Relaxed point defects in Cs2CuBi (Cmcm)

Each is one defect in a periodic cell, named by the atoms that it adds and removes. Nearby atoms may have rearranged, and its site needn't be the most stable one. Unless it was free, the lattice is the bulk crystal's, which may come from another functional.

One interstitial H atom (Bi12Cs24Cu12H, charge +1), relaxed in r2SCAN:
49
Lattice="-11.9775 0 0 -5.9888 11.8613 0 0 0 -14.3864" pbc="T T T"
Cu -5.989 3.932 -14.385
Cu -0.144 0.064 -14.217
Cs -4.005 1.424 -12.578
Cs -7.885 1.509 -12.559
Cs -13.955 5.42 -12.575
Cs -10.048 5.452 -12.563
Bi -5.992 5.808 -12.617
Bi -12.001 9.769 -12.592
Bi -11.91 1.914 -12.53
Cs -15.988 9.316 -12.498
Cs -7.996 9.274 -12.509
Cu -11.979 0.009 -10.796
Cu -5.925 4.003 -10.785
Cu -11.977 7.93 -10.788
Cs -10.012 2.508 -8.956
Cs -1.95 2.52 -8.962
Bi -11.965 6.084 -8.991
Cs -7.907 6.412 -8.967
Cs -4.012 6.454 -8.988
Bi -6.015 10.031 -9.009
Cs -10.059 10.401 -8.978
Cs -13.918 10.485 -9.003
Bi -5.962 2.196 -8.949
Cu -12.011 7.932 -7.196
Cu -5.986 11.855 -7.194
Cu -5.922 3.999 -7.099
Cs -16.003 9.366 -5.507
Cs -7.999 9.35 -5.452
Cs -4.037 1.424 -5.396
Cs -7.908 1.508 -5.391
Bi -11.952 1.836 -5.39
Cs -13.964 5.401 -5.393
Cs -10.057 5.438 -5.399
Bi -12.023 9.764 -5.385
Bi -5.999 5.864 -5.321
Cu -11.954 0 -3.641
Cu -5.977 3.968 -3.578
Cu -12.082 7.916 -3.594
Bi -5.977 2.097 -1.804
Cs -10.01 2.561 -1.795
Cs -1.981 2.559 -1.815
Bi -12.009 6.074 -1.794
Cs -7.971 6.394 -1.78
Cs -4.034 6.448 -1.766
Bi -6.02 10.078 -1.765
Cs -10.11 10.351 -1.824
Cs -13.948 10.475 -1.771
H -7.275 11.185 -0.647
Cu -12.024 7.924 -0.002

One interstitial H atom (Bi12Cs24Cu12H, charge -1), relaxed in r2SCAN:
49
Lattice="-11.9775 0 0 -5.9888 11.8613 0 0 0 -14.3864" pbc="T T T"
H -2.356 0.047 -14.372
Cu -0.746 0.035 -14.379
Cu -5.914 4.006 -14.384
Cu -11.879 7.927 -14.379
Cs -16.13 9.6 -12.689
Cs -7.753 1.505 -12.578
Cs -9.987 5.348 -12.59
Cs -13.873 5.489 -12.578
Bi -5.926 5.838 -12.57
Cs -8.015 9.44 -12.588
Bi -12.026 9.742 -12.55
Cs -3.884 1.539 -12.538
Bi -11.795 1.802 -12.525
Cu -5.928 3.996 -10.767
Cu -0.016 0.029 -10.681
Cu -11.947 7.927 -10.733
Bi -5.998 2.146 -8.965
Cs -10.019 2.531 -9.007
Cs -1.958 2.594 -8.99
Bi -11.933 6.07 -8.954
Cs -7.915 6.474 -8.995
Cs -3.991 6.518 -9.005
Bi -6.016 9.972 -8.962
Cs -13.956 10.454 -9.006
Cs -10.018 10.456 -8.971
Cu -0.023 0.034 -7.259
Cu -5.989 3.992 -7.177
Cu -11.97 7.939 -7.192
Bi -12.03 1.885 -5.461
Cs -4.072 1.455 -5.395
Cs -13.912 5.432 -5.37
Cs -9.996 5.374 -5.358
Bi -5.951 5.86 -5.411
Cs -16.013 9.385 -5.363
Cs -7.94 9.368 -5.378
Bi -11.973 9.772 -5.391
Cs -8 1.469 -5.349
Cu -0.01 0.016 -3.691
Cu -5.97 3.998 -3.641
Cu -11.933 7.915 -3.598
Bi -6.067 2.187 -1.821
Cs -2.051 2.489 -1.781
Bi -11.926 6.075 -1.79
Cs -7.895 6.456 -1.782
Cs -4.003 6.549 -1.784
Bi -5.8 10.119 -1.833
Cs -13.739 10.424 -1.788
Cs -9.865 10.395 -1.828
Cs -10.158 2.286 -1.668

One interstitial H atom (Bi12Cs24Cu12H, atomic moments summing to 0.6 μB), loosely relaxed in r2SCAN:
49
Lattice="-11.9775 0 0 -5.9888 11.8613 0 0 0 -14.3864" pbc="T T T"
H -2.155 0.028 -14.376
Cu -0.599 0.036 -14.377
Cs -7.822 1.505 -12.581
Cs -3.955 1.475 -12.568
Cs -9.996 5.387 -12.588
Cs -13.89 5.482 -12.575
Bi -5.936 5.838 -12.585
Cs -8.022 9.359 -12.565
Cs -16.091 9.493 -12.631
Bi -12.027 9.759 -12.564
Bi -11.859 1.806 -12.546
Cu -5.929 3.996 -10.785
Cu -11.955 7.927 -10.759
Cu -11.98 0.038 -10.69
Bi -6.003 2.152 -8.982
Cs -10.031 2.513 -8.976
Cs -1.977 2.598 -8.97
Bi -11.934 6.078 -8.97
Cs -7.912 6.45 -8.987
Cs -4.001 6.506 -9.003
Bi -6.018 10.009 -8.967
Cs -13.93 10.439 -9.001
Cs -10.029 10.45 -8.965
Cu -0.057 0.022 -7.205
Cu -5.963 3.993 -7.183
Cu -11.962 7.944 -7.197
Cs -7.953 1.485 -5.367
Cs -4.06 1.455 -5.406
Bi -12.011 1.88 -5.422
Cs -9.996 5.39 -5.371
Cs -13.901 5.46 -5.38
Bi -5.942 5.845 -5.395
Cs -7.969 9.339 -5.39
Cs -16.025 9.393 -5.393
Bi -11.985 9.774 -5.387
Cu -0.019 0.027 -3.66
Cu -5.957 3.998 -3.606
Cu -11.92 7.935 -3.585
Bi -6.047 2.162 -1.806
Cs -2.042 2.561 -1.808
Bi -11.932 6.085 -1.788
Cs -7.904 6.439 -1.791
Cs -4.005 6.517 -1.787
Bi -5.873 10.114 -1.813
Cs -13.808 10.422 -1.786
Cs -9.938 10.445 -1.804
Cs -10.108 2.398 -1.742
Cu -5.917 4.003 -0.005
Cu -11.89 7.946 -0.003
